Relaxed structures from a DFT study of an As dangling bond (backed by two Ga and one In) near the interface of Al2O3 on In0.5Ga0.5As(110)

They can include metastable forms and reference structures, such as a clean host or a free molecule. Learned potentials proposed many of the starting structures, and made any amorphous part.

A periodic cell (Al60As54Ga30H3In24O90, charge +1), relaxed in HSE06:
261
Lattice="11.849 0 0 0 12.4576 0 0.4713 -0.3127 30.4117" pbc="T T T"
As 1.628 4.133 0.163
As 1.597 8.223 0.22
As 7.338 8.266 0.197
As 1.605 12.43 0.326
As 7.798 4.139 0.433
Ga 3.075 6.193 0.509
Ga 9.057 1.904 0.642
Ga 8.88 6.459 0.667
Ga 8.933 10.027 0.726
As 7.729 12.279 0.817
Ga 2.73 2.092 0.877
Ga 2.697 10.293 0.855
H 8.55 12.29 2.094
In 0.199 4.136 2.366
In 6.102 4.17 2.501
In 0.252 8.219 2.465
In 6.044 8.216 2.481
In 0.148 12.365 2.506
As 10.47 2.037 2.638
As 4.442 2.124 2.631
As 4.426 6.17 2.604
As 10.417 6.203 2.578
As 4.393 10.261 2.629
As 10.436 10.246 2.653
In 5.825 12.404 2.674
As 1.707 -0.048 4.637
As 7.584 -0.047 4.648
As 1.67 4.129 4.588
As 7.637 4.114 4.638
Ga 9.011 6.194 4.647
As 1.718 8.225 4.649
As 7.611 8.251 4.607
Ga 8.982 2.029 4.653
Ga 3.044 2.066 4.698
Ga 3.108 6.163 4.679
Ga 3.048 10.316 4.705
Ga 8.975 10.322 4.658
In 6.018 -0.032 6.731
In 11.948 -0.032 6.697
As 10.343 2.035 6.742
In 6.048 4.109 6.733
In 11.936 4.114 6.672
As 10.343 6.183 6.745
In 6.04 8.247 6.706
In 11.937 8.254 6.691
As 4.449 10.329 6.739
As 10.356 10.344 6.716
As 4.428 2.049 6.764
As 4.446 6.174 6.761
As 1.695 -0.031 8.782
As 7.624 -0.035 8.791
Ga 8.982 2.046 8.825
Ga 3.03 2.07 8.813
As 1.663 4.133 8.784
Ga 3.05 6.198 8.797
Ga 8.992 6.183 8.829
As 1.667 8.264 8.792
As 7.631 8.26 8.805
Ga 3.045 10.331 8.767
Ga 8.989 10.345 8.774
As 7.608 4.116 8.857
In 5.936 -0.002 10.773
As 4.428 10.317 10.811
As 10.365 10.348 10.839
In 11.961 -0.025 10.856
As 10.36 2.049 10.918
As 4.397 2.083 10.902
In 6.011 4.142 10.946
In 11.97 4.107 10.898
As 4.403 6.217 10.882
As 10.356 6.173 10.928
In 6.039 8.257 10.882
In 11.947 8.252 10.887
As 7.541 0.071 12.817
Ga 8.865 10.454 12.78
As 1.783 -0.065 12.897
Ga 3.055 6.191 12.949
Ga 3.07 10.27 12.855
Ga 3.141 2.024 13.042
Ga 8.964 2.097 12.973
As 1.743 4.094 12.98
Ga 8.987 6.211 13.002
As 1.583 8.277 13.047
As 7.622 8.286 12.993
As 7.587 4.157 13.08
In 11.936 0.02 14.833
As 4.498 10.262 14.857
As 10.047 10.663 14.92
As 10.485 2.138 15.012
As 4.404 6.078 15.026
In 5.992 8.132 15.047
In 6.123 12.29 14.982
In 12.075 4.217 15.086
As 10.356 6.214 15.111
As 4.5 1.954 15.206
In 11.749 8.465 15.162
In 6.105 3.988 15.263
As 8.444 11.95 16.417
Ga 2.639 6.527 16.703
Ga 3.025 10.394 16.776
As 1.624 -0.018 16.938
Ga 2.85 2.1 17.098
Ga 9.04 5.74 17.161
As 1.395 8.57 17.218
As 1.541 4.343 17.34
As 7.406 7.673 17.304
Ga 9.873 1.886 17.398
As 7.87 3.578 17.353
Ga 8.569 9.817 17.417
H 4.064 10.515 17.975
O 10.296 9.899 18.322
O 3.565 6.724 18.356
O 11.051 2.873 18.525
O 10.43 0.547 18.948
O 3.419 1.529 18.927
O 4.921 4.103 18.922
O 9.998 5.527 18.945
Al 11.445 4.512 19.234
Al 10.934 11.354 19.151
Al 2.142 0.194 19.299
Al 6.596 3.894 19.428
Al 3.776 5.303 19.357
O 5.17 9.042 19.614
O 8.004 9.853 19.555
Al 3.888 7.841 19.67
Al 7.007 8.345 19.711
O 0.734 11.189 19.709
Al 9.796 9.051 19.815
O 6.282 11.645 19.943
Al 11.228 1.835 20.017
Al 4.128 2.773 20.03
O 8.768 7.66 19.996
O 6.014 2.341 20.12
O 2.803 4.114 20.236
O 3.179 11.298 20.203
O 1.132 1.347 20.304
Al 8.949 5.99 20.314
Al 4.867 10.673 20.271
O 7.293 5.266 20.428
O 0.705 5.686 20.434
O 2.307 8.37 20.389
O 4.521 6.436 20.523
Al 1.856 10.121 20.5
Al 6.36 0.761 20.676
O 11.327 8.542 20.679
O 10.022 10.715 20.735
Al 8.051 11.168 20.731
O 10.97 3.594 20.802
Al 0.815 7.389 20.948
O 8.086 0.509 21.034
O 6.639 7.828 21.412
Al 1.693 4.593 21.524
Al 5.893 6.019 21.599
O 10.681 1.133 21.656
O 3.584 2.157 21.659
Al 1.913 1.778 21.822
O 9.797 5.903 21.912
O 5.364 0.551 22.039
O 5.296 4.303 22.027
Al 11.195 9.965 21.976
O 5.001 10.279 22.047
O 1.193 9.991 22.133
Al 9.026 1.375 22.215
Al 10.226 4.181 22.296
O 7.716 10.427 22.332
O 1.17 3.181 22.542
Al 6.387 9.194 22.512
O 8.793 3.102 22.619
O 2.576 5.458 22.748
O 0.552 7.085 22.727
O 1.437 0.491 22.961
Al 4.89 2.182 22.971
Al 10.616 7.144 23.028
Al 11.497 0.419 23.057
O 5.181 6.526 23.163
O 10.417 8.881 23.156
Al 4.807 11.726 23.174
O 11.031 11.243 23.276
Al 4.26 5.001 23.371
O 8.924 0.406 23.685
O 11.168 4.39 23.747
Al 1.98 9.694 23.698
O 2.892 8.199 23.807
O 6.471 2.031 23.931
Al 7.951 11.346 23.9
Al 1.947 6.641 23.951
O 4.132 0.783 24.08
Al 7.649 3.326 24.105
O 3.2 10.956 24.101
O 4.234 3.441 24.165
O 6.097 8.721 24.154
O 6.277 11.722 24.161
O 11.165 1.556 24.346
Al 0.484 2.971 24.336
Al 4.52 7.61 24.38
Al 2.409 0.529 24.469
O 7.058 4.809 24.633
O 10.132 6.717 24.646
Al 10.718 10.034 24.582
O 3.545 6.045 24.923
O 0.699 9.697 24.884
O 8.865 10.262 24.924
O 2.055 2.189 24.988
Al 6.033 0.722 25.231
Al 9.481 1.256 25.224
Al 11.243 5.332 25.293
O 8.85 2.912 25.35
O 0.893 6.413 25.42
Al 3.662 2.758 25.647
O 12.101 3.834 25.885
Al 6.539 8.498 25.875
O 2.087 -0.21 26.04
O 7.734 0.489 25.951
Al 3.335 11.002 25.952
O 7.521 7.02 26.084
O 4.817 8.141 26.103
Al 9.268 7.026 26.17
O 4.998 1.757 26.348
Al 6.87 5.305 26.269
O 10.771 10.301 26.348
O 4.936 11.42 26.289
Al 3.767 5.598 26.642
O 2.972 3.978 26.785
O 10.186 5.638 26.772
O 2.521 9.685 26.791
Al 0.655 9.941 26.752
Al 8.982 10.086 26.763
O 10.095 1.397 26.869
O 7.141 9.805 26.888
O 5.368 5.389 27.012
Al 8.99 3.036 27.15
Al 1.182 6.821 27.168
Al 1.306 3.668 27.302
O 9.453 8.369 27.288
O 7.727 4.287 27.477
O 2.902 6.952 27.455
Al 3.746 8.551 27.489
O 12.152 8.284 27.593
Al 7.924 0.329 27.713
Al 5.762 10.709 27.668
Al 1.766 0.309 27.801
O 0.943 1.96 27.835
O 0.497 11.451 27.941
O 0.726 5.279 27.973
O 9.078 11.452 27.955
Al 4.963 1.169 28.088
Al 11.081 1.836 28.237
O 6.292 -0.152 28.283
O 3.388 0.533 28.276
O 8.054 1.973 28.275
O 10.406 3.492 28.315
Al 10.84 5.203 28.36
O 4.75 9.552 28.458
Al 10.663 8.253 28.624
Al 6.95 3.295 28.841
Al 10.721 11.472 28.772
O 5.439 2.534 29.02
O 10.492 6.603 29.357
O 10.684 0.694 29.5
O 10.574 9.811 29.494
H 4.629 5.888 29.778

A periodic cell (Al60As54Ga30H4In24O90), relaxed in r2SCAN:
262
Lattice="11.849 0 0 0 12.4576 0 0.4713 -0.3127 30.4117" pbc="T T T"
As 1.637 4.122 0.146
As 1.617 8.232 0.186
As 7.352 8.277 0.179
As 1.619 12.428 0.318
As 7.815 4.165 0.444
Ga 3.079 6.186 0.488
Ga 9.066 1.923 0.656
Ga 8.892 6.477 0.672
Ga 8.925 10.051 0.728
Ga 2.723 10.293 0.83
As 7.719 12.299 0.803
Ga 2.741 2.089 0.87
H 8.522 12.312 2.087
In 0.21 4.121 2.361
In 0.266 8.216 2.439
In 6.104 4.157 2.501
In 6.047 8.202 2.466
In 0.156 12.347 2.505
As 10.475 2.022 2.645
As 4.442 2.107 2.624
As 4.421 6.155 2.581
As 10.429 6.196 2.566
As 4.392 10.245 2.624
As 10.431 10.233 2.648
In 5.83 12.388 2.7
As 1.678 4.093 4.582
As 7.649 4.077 4.625
Ga 9.02 6.16 4.639
As 1.729 8.194 4.623
As 7.615 8.213 4.591
As 1.715 12.372 4.636
Ga 3.049 2.029 4.698
Ga 8.988 1.99 4.663
Ga 3.112 6.128 4.662
Ga 3.058 10.282 4.714
Ga 8.977 10.285 4.663
As 7.587 12.373 4.676
As 10.348 1.97 6.737
In 6.049 4.05 6.72
In 11.943 4.053 6.676
As 4.44 6.115 6.734
As 10.349 6.129 6.724
In 6.037 8.193 6.698
In 11.944 8.204 6.671
As 10.349 10.287 6.713
In 0.106 12.361 6.707
As 4.423 1.988 6.761
As 4.444 10.277 6.755
In 6.025 12.369 6.785
Ga 3.034 1.975 8.824
Ga 8.997 1.961 8.831
As 1.663 4.041 8.787
As 7.632 4.031 8.816
Ga 3.043 6.111 8.775
Ga 8.992 6.114 8.807
As 1.682 8.192 8.759
As 7.633 8.19 8.783
Ga 3.053 10.265 8.807
Ga 8.989 10.275 8.782
As 1.686 12.343 8.801
As 7.624 12.35 8.851
As 4.436 6.089 10.81
In 11.94 8.185 10.846
As 10.328 10.261 10.85
In 6 -0.107 10.92
As 10.331 1.942 10.929
As 4.394 1.95 10.9
In 6.015 4.002 10.889
In 11.941 4.012 10.901
As 10.343 6.094 10.89
In 6.026 8.165 10.86
As 4.443 10.247 10.856
In 11.95 12.331 10.895
Ga 3.092 6.086 12.863
Ga 8.922 6.055 12.934
As 1.73 8.166 12.889
Ga 3.132 10.232 12.948
Ga 8.872 10.284 12.855
As 7.519 -0.11 13.045
Ga 3.084 1.931 13.016
Ga 8.944 1.923 13.013
As 1.734 4.015 12.959
As 7.551 3.995 13.016
As 7.583 8.147 12.963
As 1.745 12.289 12.955
In 11.802 8.16 14.809
As 10.248 10.222 14.84
In 11.872 12.25 14.918
As 10.451 1.942 15.009
As 10.328 6.021 14.958
As 4.351 6.084 14.977
As 4.486 10.246 15.047
In 12.014 4.013 15.052
In 6 8.119 15.072
As 4.434 1.922 15.151
In 5.983 4.013 15.157
In 6.17 -0.107 15.36
Ga 2.552 6.335 16.657
Ga 2.753 9.939 16.773
Ga 8.936 10.236 16.922
Ga 2.814 1.951 17.022
As 7.91 3.783 17.009
Ga 8.99 5.986 17.033
As 1.665 12.219 16.978
As 1.067 8.193 17.082
As 7.582 8.038 17.193
Ga 9.596 1.727 17.341
As 1.486 4.156 17.326
As 7.807 -0.069 17.441
H 3.49 9.5 18.207
H 7.164 3.881 18.326
O 3.551 6.671 18.252
O 10.362 10.01 18.283
O 10.781 2.838 18.471
O 3.414 1.475 18.912
O 9.965 5.554 18.855
O 10.491 0.507 19.011
O 4.979 4.126 19.118
Al 11.332 4.451 19.098
Al 11.018 11.366 19.196
Al 2.126 0.159 19.32
Al 3.814 5.381 19.396
Al 3.863 8.009 19.379
Al 7.069 8.487 19.635
O 5.265 9.108 19.591
Al 9.767 9.14 19.73
O 8.082 9.915 19.688
O 0.811 11.211 19.78
O 8.793 7.7 19.88
Al 11.173 1.846 19.966
Al 4.021 2.75 19.979
O 6.298 11.619 20.092
O 2.796 4.16 20.225
O 3.249 11.289 20.221
O 1.119 1.396 20.274
Al 9.005 6.065 20.255
O 2.294 8.392 20.311
O 5.937 2.357 20.424
Al 6.244 4.077 20.37
O 0.698 5.732 20.407
O 4.551 6.649 20.421
Al 4.91 10.647 20.39
O 7.352 5.438 20.519
Al 1.924 10.124 20.543
O 10.955 3.632 20.749
O 11.302 8.583 20.674
Al 6.33 0.734 20.773
O 10.097 10.792 20.762
Al 8.12 11.248 20.762
Al 0.804 7.429 20.877
O 8.064 0.582 21.11
O 6.744 7.993 21.413
Al 1.667 4.662 21.489
Al 5.905 6.406 21.563
O 10.682 1.217 21.686
O 3.556 2.195 21.667
Al 1.868 1.83 21.802
O 5.411 4.587 21.87
O 9.838 5.97 21.874
Al 11.205 9.994 21.972
O 5.248 0.451 22.085
O 5.001 10.221 22.147
Al 9.029 1.452 22.24
Al 10.227 4.243 22.248
O 1.218 10 22.162
O 7.778 10.535 22.4
O 1.152 3.246 22.525
O 8.762 3.185 22.616
Al 6.49 9.289 22.569
O 2.627 5.489 22.715
O 0.581 7.12 22.703
O 1.434 0.539 22.964
Al 4.826 2.017 22.992
Al 10.641 7.196 22.998
Al 11.486 0.458 23.062
O 5.179 6.662 23.144
O 10.434 8.925 23.179
Al 4.328 5.083 23.325
O 11.055 11.28 23.304
Al 4.773 11.651 23.264
O 8.953 0.481 23.721
O 11.146 4.428 23.73
Al 1.976 9.708 23.728
O 2.9 8.228 23.845
O 6.464 2.015 23.887
Al 1.969 6.668 23.913
O 4.289 3.466 24.037
Al 7.972 11.428 23.956
Al 7.614 3.348 24.114
O 3.212 10.947 24.149
O 4.103 0.785 24.166
O 6.16 8.772 24.199
O 6.274 11.738 24.208
Al 0.483 3.039 24.308
O 11.197 1.601 24.369
Al 4.539 7.696 24.407
Al 2.36 0.601 24.495
O 10.14 6.758 24.626
Al 10.725 10.075 24.601
O 6.932 4.8 24.653
O 3.616 6.067 24.91
O 0.705 9.72 24.921
O 2.076 2.279 24.961
O 8.871 10.312 24.963
Al 9.525 1.323 25.237
Al 6.031 0.729 25.276
Al 11.247 5.379 25.27
O 8.837 2.964 25.354
O 0.92 6.441 25.395
Al 3.708 2.838 25.575
O 12.104 3.882 25.87
Al 6.565 8.549 25.917
O 7.737 0.52 25.971
Al 3.33 11.067 25.99
O 2.064 -0.155 26.053
O 7.537 7.053 26.082
O 4.829 8.22 26.134
Al 9.288 7.075 26.162
O 5.03 1.851 26.343
Al 6.863 5.354 26.289
O 4.936 11.5 26.324
O 10.78 10.359 26.376
Al 3.793 5.654 26.643
O 3.005 4.03 26.741
O 10.212 5.69 26.768
O 2.527 9.751 26.839
Al 0.659 9.986 26.777
Al 8.993 10.141 26.793
O 10.107 1.461 26.886
O 7.147 9.862 26.939
O 5.385 5.48 27.082
Al 1.194 6.861 27.145
Al 8.999 3.094 27.16
Al 1.336 3.71 27.267
O 9.461 8.412 27.294
O 2.911 7.004 27.437
O 7.746 4.353 27.485
Al 3.748 8.606 27.527
O 12.157 8.316 27.59
Al 7.93 0.383 27.737
Al 5.764 10.774 27.707
Al 1.767 0.361 27.829
O 0.954 2.013 27.826
O 0.756 5.315 27.958
O 0.504 11.499 27.967
O 9.087 11.51 27.986
Al 4.969 1.258 28.092
O 6.291 -0.078 28.307
O 3.401 0.601 28.264
Al 11.097 1.896 28.257
O 8.053 2.034 28.276
O 10.415 3.547 28.325
Al 10.87 5.249 28.359
O 4.748 9.617 28.499
Al 10.674 8.288 28.632
Al 10.732 11.517 28.8
Al 6.962 3.365 28.857
O 5.438 2.622 29.027
O 10.518 6.64 29.363
O 10.703 0.746 29.516
O 10.586 9.847 29.501
H 4.621 5.879 29.752
